Relaxed surfaces of CdTi2O5 (Cmcm)

Miller indices refer to the conventional cell with roughly a = 3.7 Å, b = 10.2 Å, c = 9.7 Å. A slab's termination, or an adsorbate's site, needn't be the most stable one. Unless it was free, the lattice is the bulk crystal's, which may come from another functional.

A (021) slab (6 Cd, 30 O and 12 Ti atoms), relaxed in r2SCAN:
48
Lattice="3.6741 0 0 1.837 11.1638 0 0 0 27.8868" pbc="T T F"
O 1.837 7.958 7.407
Cd 3.674 6.651 7.784
O 3.674 3.552 8
Ti 1.837 3.386 8.536
O 1.837 5.529 8.538
O 1.837 1.552 8.827
Ti 1.837 9.035 8.847
O 3.674 9.601 8.777
O 1.837 10.828 9.942
Ti 1.837 0.177 10.013
O 1.837 7.734 10.14
O 1.837 3.77 10.349
Ti 1.837 5.768 10.415
O 3.674 5.722 10.843
Cd 3.674 2.704 11.352
O 1.837 1.383 11.5
O 3.674 10.085 11.838
Cd 1.837 8.767 12.122
O 1.837 5.78 12.52
Ti 3.674 5.635 13.026
O 3.674 7.741 13.054
Ti 1.837 0.2 13.162
O 3.674 3.763 13.306
O 3.674 0.649 13.389
O 1.837 1.94 14.497
O 3.674 9.989 14.581
Ti 3.674 2.388 14.725
O 3.674 6.012 14.833
Ti 3.674 8.117 14.86
O 1.837 7.972 15.367
Cd 1.837 4.985 15.765
O 3.674 3.667 16.048
O 3.674 1.206 16.387
Cd 3.674 11.048 16.535
O 3.674 8.03 17.044
Ti 1.837 7.984 17.472
O 1.837 9.982 17.538
O 1.837 6.018 17.747
Ti 3.674 2.411 17.874
O 1.837 2.924 17.945
Ti 1.837 4.717 19.04
O 3.674 1.036 19.06
O 3.674 4.151 19.11
O 1.837 8.223 19.349
Ti 1.837 10.367 19.35
O 3.674 10.2 19.887
Cd 3.674 7.102 20.103
O 1.837 5.794 20.48

A (041) slab (10 Cd, 50 O and 20 Ti atoms), relaxed in r2SCAN:
80
Lattice="3.6741 0 0 1.837 20.5367 0 0 0 27.7498" pbc="T T F"
O 3.674 1.778 7.345
O 1.837 6.205 7.724
Ti 1.837 1.475 7.831
Cd 3.674 4.841 7.802
O 3.674 20.181 7.768
O 1.837 3.594 8.306
O 1.837 18.096 8.423
Ti 3.674 18.6 8.715
Ti 1.837 6.947 9.36
O 3.674 7.517 9.415
O 1.837 1.487 9.696
O 1.837 12.68 9.792
O 3.674 10.533 10.144
Cd 1.837 15.662 10.142
O 3.674 16.971 10.1
Ti 1.837 3.423 10.18
O 1.837 5.399 10.344
Ti 3.674 12.391 10.288
Cd 3.674 0.275 10.439
O 3.674 19.465 10.354
O 3.674 3.279 10.599
O 3.674 14.458 10.738
O 1.837 8.45 10.831
Ti 3.674 8.942 11
Ti 3.674 17.923 11.729
O 1.837 18.3 11.992
O 3.674 12.368 12.128
O 1.837 2.977 12.251
Cd 1.837 5.963 12.502
O 3.674 7.315 12.518
O 3.674 0.838 12.585
Ti 3.674 14.376 12.617
Ti 3.674 2.731 12.709
O 3.674 9.791 12.721
O 3.674 16.286 12.748
Cd 1.837 11.145 12.836
O 1.837 14.153 13.052
O 3.674 4.772 13.192
O 3.674 19.328 13.336
Ti 1.837 19.731 13.679
Ti 3.674 8.282 14.07
O 1.837 8.684 14.414
O 3.674 2.704 14.558
O 3.674 13.859 14.698
Cd 3.674 16.867 14.914
Ti 3.674 4.745 15.041
O 1.837 11.726 15.002
O 1.837 18.221 15.029
Ti 1.837 13.636 15.132
O 3.674 0.161 15.232
Cd 1.837 1.513 15.248
O 3.674 6.637 15.165
O 1.837 4.498 15.499
O 1.837 15.645 15.622
O 3.674 9.713 15.758
Ti 1.837 10.089 16.021
Ti 1.837 19.071 16.75
O 3.674 19.562 16.918
O 1.837 13.555 17.012
O 3.674 4.197 17.151
Cd 3.674 7.201 17.31
O 1.837 2.077 17.406
O 1.837 8.548 17.396
Ti 1.837 15.622 17.462
Ti 1.837 4.052 17.57
O 1.837 11.042 17.65
Cd 3.674 12.35 17.608
O 1.837 17.479 17.606
O 3.674 15.332 17.958
O 1.837 5.989 18.054
O 1.837 20.495 18.335
Ti 1.837 0.529 18.39
Ti 1.837 9.412 19.035
O 3.674 9.917 19.327
O 1.837 3.881 19.444
Cd 3.674 2.635 19.947
Ti 1.837 6.001 19.919
O 1.837 1.271 20.026
O 1.837 7.832 19.982
O 3.674 5.698 20.404

A (001) slab (8 Cd, 40 O and 16 Ti atoms), relaxed in r2SCAN:
64
Lattice="5.3817 0 0 -2.5083 6.9068 0 0 0 34.604" pbc="T T F"
O 1.356 2.682 7.466
Cd 3.34 3.309 7.563
O -1.295 5.226 7.876
O 4.395 1.689 8.588
Ti 0.743 2.23 9.033
Ti -0.563 5.703 9.366
O 1.751 0.668 9.464
O 0.367 4.031 9.743
O 1.283 6.288 10.037
O 2.607 2.963 10.132
Ti 3.554 1.271 10.291
Ti 1.955 4.618 10.693
O -1.679 5.357 10.865
O -0.227 1.777 11.009
Cd 0.786 0.28 12.319
O 2.874 1.02 12.297
Cd -0.632 3.627 12.28
O 1.463 4.45 12.41
O -1.565 5.247 13.584
O -0.308 1.828 13.655
Ti 3.362 1.197 14.072
Ti 2.173 4.663 14.253
O 2.438 2.815 14.494
O 1.158 6.258 14.508
O 1.583 0.555 15.102
O 0.346 4.001 15.168
Ti 0.585 2.138 15.464
Ti -0.584 5.627 15.478
O 4.321 1.532 16.011
O 3.08 5.018 15.974
O 1.191 2.362 17.318
Cd 3.281 3.121 17.281
O -0.063 5.815 17.286
Cd 2.027 6.575 17.323
O 4.334 1.564 18.63
O 3.067 4.986 18.593
Ti 0.67 2.174 19.126
Ti -0.669 5.592 19.14
O 1.6 0.548 19.436
O 0.329 4.008 19.502
O 2.412 2.805 20.096
O 1.183 6.269 20.109
Ti 3.427 1.21 20.351
Ti 2.108 4.65 20.532
O -1.562 5.281 20.949
O -0.311 1.794 21.02
O 2.717 0.996 22.194
Cd 0.622 0.174 22.324
Cd -0.468 3.733 22.285
O 1.62 4.473 22.306
O -1.481 5.23 23.595
O -0.425 1.904 23.739
Ti 3.209 1.165 23.911
Ti 2.299 4.725 24.313
O 1.353 6.416 24.472
O 2.537 2.835 24.567
O 1.622 0.577 24.861
O 0.497 4.121 25.139
Ti 0.691 2.25 25.238
Ti -0.511 5.683 25.571
O 3.141 5.143 26.016
O -0.041 1.772 26.728
Cd 2.086 6.762 27.041
O 0.102 6.136 27.138

A (010) slab (6 Cd, 30 O and 12 Ti atoms), relaxed in r2SCAN:
48
Lattice="3.6741 0 0 0 9.952 0 0 0 28.785" pbc="T T F"
O 0 7.464 7.445
O 1.837 5.28 7.569
O 1.837 9.648 7.569
Ti 0 5.704 7.973
Ti 0 9.223 7.973
Cd 1.837 2.488 8.626
O 0 1.193 8.923
O 0 3.783 8.923
O 0 6.143 9.776
O 0 8.785 9.776
Cd 1.837 7.464 10.169
Ti 0 0.658 10.721
Ti 0 4.318 10.721
O 1.837 0.344 11.096
O 1.837 4.632 11.096
O 0 2.488 11.316
O 1.837 7.464 12.404
O 0 5.297 12.635
O 0 9.631 12.635
Ti 1.837 5.64 13.006
Ti 1.837 9.288 13.006
Cd 0 2.488 13.54
O 1.837 1.174 13.991
O 1.837 3.802 13.991
O 1.837 6.15 14.794
O 1.837 8.778 14.794
Cd 0 7.464 15.245
Ti 1.837 0.664 15.779
Ti 1.837 4.312 15.779
O 0 0.321 16.15
O 0 4.655 16.15
O 1.837 2.488 16.381
O 0 7.464 17.468
O 1.837 5.32 17.689
O 1.837 9.608 17.689
Ti 0 5.634 18.064
Ti 0 9.294 18.064
Cd 1.837 2.488 18.616
O 0 1.167 19.009
O 0 3.809 19.009
O 0 6.169 19.862
O 0 8.759 19.862
Cd 1.837 7.464 20.159
Ti 0 0.728 20.812
Ti 0 4.248 20.812
O 1.837 0.304 21.216
O 1.837 4.672 21.216
O 0 2.488 21.34
